Relaxed structures: amorphous Zn69W19Ge12 oxide

A learned potential made each cell by melting and quenching, and DFT then relaxed it at 0 K.

A cell of the glass, with its volume free (Ge5O62W8Zn28), relaxed in r2SCAN+rVV10:
103
Lattice="11.043 0 0 0 11.043 0 0 0 11.043" pbc="T T T"
O 5.658 0.285 0.133
O 7.398 5.914 0.14
Zn 0.93 6.61 0.056
O 10.763 2.392 0.178
O 3.584 6.434 0.232
O 10.056 7.252 0.202
O 7.508 2.629 0.282
W 1.632 10.358 0.255
Ge 9.14 5.737 0.36
O 2.426 0.884 0.472
O 1.399 4.734 0.523
Zn 3.281 4.482 0.554
Zn 4.285 1.555 0.82
O 4.894 3.505 0.813
Zn 9.249 9.091 0.908
O 2.705 9.164 0.972
O 10.975 10.267 0.976
O 8.397 0.167 1.157
Zn 10.195 1.046 1.351
Zn 6.903 7.327 1.417
Zn 0.084 3.802 1.604
Zn 3.806 7.681 1.7
O 5.455 8.63 1.651
O 9.439 4.736 1.792
O 1.195 7.169 1.94
O 8.469 8.144 2.446
Zn 5.878 3.546 2.467
O 4.595 0.9 2.605
O 6.332 5.604 2.66
O 1.227 2.778 2.795
Zn 5.37 10.221 2.783
Zn 8.062 0.894 3.046
O 3.342 6.278 2.991
O 9.76 1.994 3.089
Zn 8.666 3.738 3.267
O 7.115 2.531 3.548
W 1.427 6.612 3.605
O 4.347 3.575 3.736
O 7.196 10.376 3.767
O 10.995 5.637 3.85
O 0.29 0.106 3.974
Ge 8.095 8.869 3.997
Zn 3.771 1.733 4.057
W 0.56 1.894 4.206
Ge 3.934 5.146 4.264
Ge 6.84 6.047 4.265
O 4.234 9.445 4.321
O 1.386 8.116 4.498
O 8.233 5.097 4.731
O 6.93 7.738 4.708
O 2.146 1.725 5.045
O 2.341 5.324 4.965
O 9.45 8.907 5.083
Zn 0.251 9.637 5.104
O 5.242 5.894 5.169
Zn 6.597 1.957 5.347
O 10.803 3.011 5.436
O 4.977 0.886 5.513
Zn 10.194 5.103 5.53
W 4.461 10.217 5.902
O 7.743 0.84 6.448
O 6.449 3.544 6.398
O 0.431 6.081 6.719
Zn 5.26 7.256 6.682
O 2.898 10.185 6.702
O 5.586 9.17 6.811
O 10.457 0.427 6.931
Zn 1.932 4.839 6.868
Zn 9.696 8.217 6.901
O 0.479 8.983 6.939
O 3.485 3.682 7.046
O 9.207 4.369 7.097
O 6.788 6.26 7.291
Zn 10.986 2.463 7.38
W 7.44 4.603 7.404
O 3.496 6.928 7.515
Zn 1.564 7.542 7.455
Zn 1.159 10.613 7.697
W 8.799 0.407 7.8
O 1.751 1.413 7.952
O 8.834 9.652 8.066
O 9.251 6.944 8.208
O 4.608 1.341 8.318
W 3.241 2.397 8.287
O 0.842 3.938 8.293
Zn 10.51 5.484 8.393
O 9.538 1.97 8.62
O 7.258 3.965 9.044
O 7.665 0.491 9.346
O 4.879 5.37 9.332
W 3.829 6.802 9.437
O 1.876 6.904 9.412
Zn 8.37 8.033 9.367
O 4.761 8.309 9.628
O 1.488 10.018 9.574
O 3.036 3.083 9.956
Zn 0.964 3.411 10.129
O 9.858 4.773 10.116
Zn 9.099 2.975 10.19
Zn 6.237 4.339 10.66
Zn 5.784 9.415 10.84
O 7.616 8.774 10.852
Ge 7.284 0.916 10.998

A cell of the glass, with its volume free (Ge5O59W7Zn28), relaxed in r2SCAN+rVV10:
99
Lattice="10.8253 0 0 0 10.8253 0 0 0 10.8253" pbc="T T T"
Zn 4.176 2.618 0.04
O 0.757 0.137 0.244
O 6.833 0.496 0.268
Zn 8.771 0.495 0.434
O 3.924 4.476 0.37
O 1.041 5.621 0.493
Zn 9.989 5.394 0.575
O 6.539 7.914 0.622
Ge 0.21 9.416 0.73
O 3.799 7.12 0.763
O 4.689 10 0.77
Zn 0.803 1.917 1.183
O 9.356 9.544 1.162
Ge 4.915 8.361 1.266
O 9.628 1.783 1.597
O 8.493 4.388 1.572
O 4.669 1.898 1.805
O 1.394 8.764 1.957
Zn 5.811 0.38 2.078
Zn 3.811 5.225 2.116
Zn 7.866 8.735 2.093
O 0.249 3.685 2.504
W 9.284 3.271 2.708
O 10.272 6.747 2.668
O 1.84 1.305 2.752
Ge 3.438 1.93 3.04
O 4.87 8.307 3.041
O 7.08 10.24 2.998
O 2.249 6.001 3.107
W 1.076 7.336 3.074
O 7.448 7.226 3.257
O 3.217 3.611 3.583
O 5.064 5.582 3.652
O 8.366 2.135 3.888
Ge 5.832 7.135 3.954
Zn 1.301 4.045 4.098
Zn 8.89 6.282 4.063
Zn 8.345 0.169 4.186
Zn 0.617 0.841 4.236
O 10.117 10.329 4.173
O 4.2 0.944 4.279
O 9.225 4.454 4.267
O 1.031 7.948 4.703
Zn 4.067 4.615 5.018
O 0.362 2.612 5.129
Zn 10.336 8.989 5.496
Zn 9.322 3.038 5.64
O 9.315 7.276 5.645
O 1.782 10.819 5.613
O 6.044 7.414 5.69
Ge 3.334 0.763 5.813
O 1.769 5.14 5.779
O 7.765 10.175 6.103
Zn 7.734 8.265 6.226
Zn 6.156 0.264 6.294
O 5.966 2.207 6.255
O 3.022 2.34 6.516
O 3.082 7.633 6.62
O 4.399 10.516 6.667
Zn 1.175 3.277 6.812
O 4.173 5.174 6.818
O 7.046 4.639 6.896
O 8.478 2.089 7.114
Zn 9.633 6.05 7.151
Zn 5.797 6.168 7.183
Zn 0.811 0.232 7.265
W 2.292 6.166 7.278
O 10.216 9.713 7.334
O 9.99 4.182 7.479
W 6.795 3.04 7.635
O 0.62 6.831 7.697
Zn 3.609 9.119 7.773
Zn 3.779 3.463 7.86
Zn 8.583 10.71 7.913
O 0.39 1.916 8.038
O 8.16 7.217 7.975
O 2.091 4.36 8.303
O 6.599 0.726 8.393
Zn 0.478 8.671 8.499
O 2.035 10.009 8.5
W 9.7 2.77 8.839
O 5.385 3.272 8.821
O 3.05 6.616 8.985
O 5.148 9.142 9.042
O 6.042 6.476 9.137
O 7.945 3.346 9.193
O 9.275 1.041 9.437
O 7.761 9.345 9.474
O 4.268 0.958 9.715
W 7.507 7.554 9.68
Zn 2.175 0.604 9.789
W 5.711 10.717 9.75
Zn 4.536 5.868 10.091
O 10.421 3.586 10.251
Zn 1.75 4.197 10.266
O 0.504 8.216 10.325
O 8.79 6.72 10.555
Zn 2.039 7.075 10.631
O 2.181 2.348 10.661

A cell of the glass, with its volume free (Ge5O62W8Zn28), relaxed in r2SCAN+rVV10:
103
Lattice="10.8898 0 0 0 10.8898 0 0 0 10.8898" pbc="T T T"
O 6.27 0.868 0.042
W 5.828 7.345 0.038
O 0.58 6.989 0.102
W 7.959 0.161 0.165
O 9.26 1.38 0.178
O 7.379 6.291 0.351
O 4.2 6.62 0.415
Zn 9.108 7.647 0.389
O 1.001 2.538 0.607
O 3.622 10.591 0.568
Zn 5.302 3.568 0.868
O 0.967 10.391 0.88
O 9.93 4.559 1.015
O 2.103 4.888 0.95
Zn 2.345 6.998 1.126
O 3.829 2.4 1.38
O 6.152 8.331 1.45
Zn 8.175 4.952 1.625
W 0.619 4.292 1.843
O 7.917 10.585 1.89
Ge 3.891 0.758 1.982
Zn 0.917 1.156 2.064
O 6.583 3.942 2.137
O 9.302 8.033 2.158
Zn 10.871 9.112 2.19
O 1.609 8.139 2.436
O 5.409 0.514 2.819
Zn 7.676 8.738 2.849
O 10.437 0.115 3.021
O 2.519 0.46 3.034
Zn 6.517 2.052 2.958
O 0.665 2.89 3.084
O 0.593 5.521 3.106
O 8.389 1.99 3.35
O 5.291 5.974 3.545
O 8.23 5.068 3.694
Zn 2.415 9.594 3.814
Ge 6.42 4.693 3.971
Zn 1.469 7.051 4.092
O 3.469 7.991 4.12
W 9.126 0.595 4.193
O 6.314 8.592 4.25
O 5.74 3.14 4.44
O 8.664 9.735 4.408
Ge 5.031 7.441 4.52
Zn 5.833 10.443 4.497
Zn 0.535 2.815 4.955
O 0.926 8.989 4.987
O 9.631 7.015 5.168
O 4.045 10.557 5.282
O 7.188 0.654 5.424
O 10.196 1.284 5.487
W 8.898 5.458 5.532
O 6.931 5.301 5.646
Zn 10.002 8.893 5.611
O 10.107 4.138 5.717
O 1.739 6.36 5.869
Zn 6.035 2.164 6.071
O 1.771 3.385 6.278
O 4.954 7.071 6.286
Zn 3.381 5.881 6.488
Zn 1.723 8.173 6.565
O 1.808 0.444 6.791
O 4.192 1.837 6.924
W 3.514 10.817 6.986
Zn 7.433 10.464 7.126
O 9.456 9.956 7.15
O 8.576 5.706 7.319
Zn 6.702 6.552 7.253
Zn 10.798 0.407 7.404
O 7.06 3.015 7.435
Ge 3.074 3.093 7.434
O 7.198 8.45 7.433
O 3.254 9.02 7.399
O 4.199 4.462 7.456
Zn 0.35 3.77 7.582
O 5.382 10.6 7.706
Zn 5.241 8.565 7.76
O 0.348 8.006 7.99
O 10.019 2.314 8.247
Zn 8.882 8.619 8.451
Ge 8.24 2.37 8.586
Zn 6.045 4.115 8.722
O 2.367 6.215 8.801
O 7.868 0.691 8.864
O 2.053 2.999 8.858
O 10.807 5.092 8.869
O 3.285 0.294 9.074
O 5.871 6.162 9.062
W 0.682 6.729 9.219
O 0.66 0.144 9.278
Zn 8.771 5.317 9.332
Zn 3.98 5.535 9.442
O 9.423 7.103 9.519
Zn 5.122 10.792 9.737
O 7.899 3.682 9.759
O 5.474 8.722 9.781
O 2.173 8.625 9.922
Zn 10.867 1.894 10.03
O 4.603 3.805 10.064
O 8.373 9.43 10.335
W 2.034 10.316 10.282
Zn 2.758 3.087 10.689

A cell of the glass, with its volume free (Ge4O60W8Zn28), relaxed in r2SCAN+rVV10:
100
Lattice="11.0404 0 0 0 11.0404 0 0 0 11.0404" pbc="T T T"
Zn 1.231 5.259 0.081
O 1.555 7.238 0.226
O 4.741 7.793 0.153
Zn 9.347 8.815 0.163
W 4.812 1.995 0.323
O 0.373 1.09 0.538
O 5.882 3.277 0.931
O 9.196 5.099 0.911
Zn 6.42 8.72 0.877
O 5.228 0.387 1.024
Zn 9.875 0.231 1.327
O 3.363 2.318 1.329
Zn 3.327 7.273 1.299
Zn 1.11 8.624 1.624
O 10.505 9.4 1.597
O 0.844 4.411 1.719
O 8.116 8.17 1.651
Zn 7.774 6.296 1.825
O 3.115 5.569 2.175
Zn 10.027 3.85 2.294
O 2.92 8.936 2.262
Zn 4.101 10.454 2.286
O 8.438 2.744 2.645
Zn 6.634 3.384 2.734
O 5.772 9.238 2.713
O 8.668 10.987 2.834
O 6.779 5.308 3.032
Zn 9.164 9.075 3.105
W 1.459 5.481 3.204
O 1.115 7.243 3.244
Zn 3.5 2.273 3.313
Zn 4.735 5.331 3.368
Ge 8.89 1.418 3.741
O 10.613 1.792 3.734
O 1.243 10.483 3.732
O 4.093 0.535 3.789
O 4.955 3.461 3.875
O 10.823 4.899 3.864
O 4.646 7.088 4.065
Zn 2.266 8.798 4.16
W 5.781 8.478 4.338
O 1.869 2.453 4.433
O 7.339 7.623 4.465
O 2.387 5.129 4.679
O 10.14 8.747 4.737
W 0.971 0.803 4.832
Zn 7.359 5.622 4.903
O 7.918 1.377 5.194
O 3.851 8.978 5.399
O 6.183 9.897 5.449
O 8.5 4.084 5.541
Zn 4.347 0.038 5.556
Zn 10.245 4.8 5.701
Zn 5.065 3.702 5.814
O 10.658 0.371 5.898
Zn 2.103 3.683 5.94
O 1.527 8.308 6.046
O 2.267 0.458 6.099
O 5.883 5.44 6.068
O 9.723 6.593 6.249
W 10.688 8.106 6.306
Ge 8.131 2.625 6.471
O 3.579 3.105 7.001
O 0.56 4.272 6.97
O 6.481 2.92 7.07
O 3.212 6.307 7.068
W 3.434 8.011 7.05
Zn 9.407 0.141 7.375
Zn 6.157 9.834 7.394
O 4.71 0.253 7.489
O 5.18 8.143 7.504
O 10.01 9.256 7.461
Zn 3.029 1.294 7.708
O 9.208 2.05 7.666
Zn 6.555 5.027 7.764
O 0.55 6.984 8.041
O 7.643 10.724 8.162
Zn 5.711 1.721 8.322
Ge 0.691 5.264 8.399
Zn 3.665 4.072 8.709
O 8.239 5.094 8.687
O 2.855 8.74 8.659
O 1.478 1.274 8.871
O 5.268 4.919 9.147
O 2.114 4.928 9.39
O 4.111 2.253 9.648
Zn 1.132 8.014 9.557
O 10.65 4.951 9.797
O 0.389 9.822 9.857
Ge 7.324 10.947 9.893
O 6.541 1.454 10.048
O 9.532 7.415 9.953
Zn 4.216 9.372 10.05
W 8.877 5.766 10.213
Zn 5.363 6.332 10.233
O 6.172 9.622 10.172
W 1.299 0.241 10.305
O 2.918 10.677 10.817
O 8.747 10.652 10.833
O 7.21 6.312 10.865

A cell of the glass, with its volume free (Ge5O58W7Zn27), relaxed in r2SCAN+rVV10:
97
Lattice="10.7938 0 0 0 10.7938 0 0 0 10.7938" pbc="T T T"
O 7.024 5.75 0.092
Zn 7.455 9.586 0.096
O 9.549 10.456 0.178
Zn 0.607 6.458 0.274
W 1.247 3.138 0.443
O 4.041 7.341 0.362
O 5.746 2.399 0.846
O 1.764 10.357 0.763
Zn 7.349 3.51 0.868
O 8.473 8.184 1.019
Zn 4.298 3.623 1.13
O 8.39 1.754 1.294
O 5.881 10.033 1.334
W 7.93 6.475 1.479
O 9.792 6.106 1.565
O 2.631 2.723 1.674
O 1.758 6.681 1.832
Ge 3.519 6.668 1.93
Zn 6.664 0.934 1.973
O 0.278 3.556 2.009
Zn 9.294 9.63 2.063
O 4.308 5.16 2.232
O 7.821 4.646 2.38
Ge 1.432 10.389 2.501
O 0.222 9.101 2.694
Zn 9.525 1.616 2.839
O 6.873 7.063 2.754
Zn 4.803 9.681 2.905
Zn 0.238 7.19 3.002
O 0.587 1.054 3.054
Zn 9.768 4.489 3.071
O 4.126 7.775 3.19
O 8.2 10.791 3.182
O 5.23 1.015 3.388
Zn 1.62 2.768 3.382
O 2.852 10.102 3.507
O 8.901 2.969 4.141
Zn 7.274 4.239 4.236
O 10.043 5.988 4.261
Zn 5.679 7.269 4.381
O 6.098 9.361 4.522
O 1.66 6.951 4.586
O 3.032 2.421 4.658
Zn 2.76 8.557 4.742
Ge 7.777 9.961 4.717
O 8.862 8.638 4.823
W 4.698 1.845 4.87
O 1.004 4.054 4.905
O 5.856 3.188 5.094
O 6.874 5.918 5.253
W 0.798 5.765 5.617
Zn 8.593 6.931 5.619
Zn 9.221 1.929 5.699
O 7.929 0.502 5.905
O 4.217 7.908 5.897
O 0.246 0.926 6.084
O 4.655 0.653 6.188
Zn 1.164 2.701 6.336
O 1.488 9.163 6.314
Zn 5.066 9.591 6.284
O 10.297 6.481 6.674
O 10.139 3.309 6.88
Zn 6.256 5.235 6.952
O 1.995 5.728 6.97
Zn 3.731 6.491 7.07
O 4.421 4.526 7.248
W 0.441 10.281 7.187
O 6.582 9.423 7.432
O 2.597 2.584 7.476
O 7.535 3.919 7.458
O 9.677 9.542 7.591
O 8.029 7.013 7.74
Zn 7.945 0.037 7.843
O 5.379 6.676 8.175
W 9.015 3.549 8.347
Ge 6.666 7.921 8.302
O 9.336 1.507 8.498
W 3.857 3.342 8.533
Zn 9.814 7.014 8.512
O 5.209 2.241 8.552
O 1.213 10.626 8.78
O 9.719 5.018 9.012
O 4.296 10.573 9.698
O 7.402 0.405 9.768
O 0.181 7.75 9.782
Zn 2.623 0.51 10.031
O 2.605 2.466 9.983
O 8.237 3.041 10.001
O 4.193 4.488 9.991
O 6.402 8.254 9.98
Zn 5.6 1.105 10.139
Zn 5.209 6.157 10.153
Ge 8.966 1.301 10.369
Zn 0.349 9.514 10.408
O 1.27 4.726 10.49
O 10.724 2.091 10.58
Zn 4.674 9.093 10.762

A cell of the glass, with its volume free (Ge5O62W8Zn28), relaxed in r2SCAN+rVV10:
103
Lattice="10.8363 0 0 0 10.8363 0 0 0 10.8363" pbc="T T T"
O 4.006 5.766 0.221
O 3.678 8.739 0.179
Zn 3.396 2.138 0.325
Zn 5.642 4.513 0.516
O 0.265 9.192 0.832
O 2.635 0.331 0.907
O 7.412 2.364 0.916
O 8.999 6.136 1.066
W 9.6 10.336 1.079
O 5.951 7.469 1.18
O 10.633 0.928 1.37
W 2.594 5.394 1.423
Zn 10.196 4.346 1.499
O 4.862 1.662 1.62
O 2.613 3.637 1.556
Zn 10.472 7.427 1.642
O 0.779 5.666 1.803
Zn 4.033 10.205 1.784
O 8.891 8.729 1.853
W 6.555 1.22 2.037
O 2.347 7.585 1.981
O 5.961 10.239 1.981
Zn 7.482 6.433 2.211
O 8.261 0.254 2.297
Zn 1.469 0.991 2.286
O 6.297 4.824 2.253
O 3.71 5.709 2.879
Zn 7.651 3.746 3.145
O 9.498 3.677 3.062
Zn 4.928 7.251 3.053
Zn 7.468 9.264 3.114
W 1.849 8.301 3.547
O 4.034 8.943 3.517
O 1.597 10.094 3.52
O 6.794 7.483 3.645
O 0.148 7.694 3.578
O 6.547 1.979 3.684
O 1.352 1.938 3.904
Zn 5.06 4.71 4.015
O 3.808 3.397 4.618
Zn 10.08 4.597 4.612
O 8.786 6.203 4.605
O 6.897 4.452 4.816
O 8.976 9.45 4.827
O 6.335 10.141 4.802
O 3.802 0.456 4.931
Ge 2.118 3.138 4.922
Zn 5.007 1.934 5.037
O 1.213 4.645 5.001
Ge 4.611 9.742 5.027
O 2.408 7.548 5.066
Zn 1.767 0.402 5.235
Zn 9.857 7.797 5.236
O 5.282 6.348 5.281
W 7.094 6.441 5.466
O 8.251 1.08 5.808
Zn 7.665 3.042 6.015
W 7.824 10.231 6.053
O 9.457 3.63 6.235
Zn 1.615 6.089 6.216
O 7.321 8.06 6.233
O 1.877 2.148 6.418
O 1.046 9.791 6.362
O 5.882 2.589 6.596
O 10.631 6.775 6.634
O 4.342 9.092 6.599
Zn 10.8 2.534 7.025
O 7.571 5.592 7.111
Zn 2.568 8.73 7.341
Zn 9.595 5.243 7.404
O 9.131 9.737 7.478
O 6.691 10.363 7.528
Ge 10.834 10.145 7.756
O 2.263 6.867 7.894
O 0.479 4.172 8.033
O 4.735 4.578 8.13
O 0.174 0.99 8.171
Zn 4.799 10.328 8.189
Zn 2.263 1.235 8.313
O 4.333 1.447 8.3
W 5.438 2.868 8.429
Zn 6.236 5.865 8.407
Zn 0.4 7.194 8.534
O 2.855 10.199 8.706
O 7.194 2.587 8.787
O 4.973 7.205 9.009
O 0.452 9.051 9.045
Zn 3.336 5.789 9.091
Zn 7.787 9.598 9.056
O 9.762 6.148 9.207
Ge 0.856 3.836 9.691
O 2.012 2.513 9.792
O 7.462 7.799 9.819
O 5.865 9.825 9.941
O 7.221 5.055 10.066
O 4.945 3.093 10.25
Zn 8.326 3.13 10.211
Ge 8.404 6.384 10.237
O 1.737 5.265 10.296
O 8.861 10.606 10.324
Zn 1.872 9.779 10.429
W 5.294 8.202 10.498
O 10.171 3.542 10.596
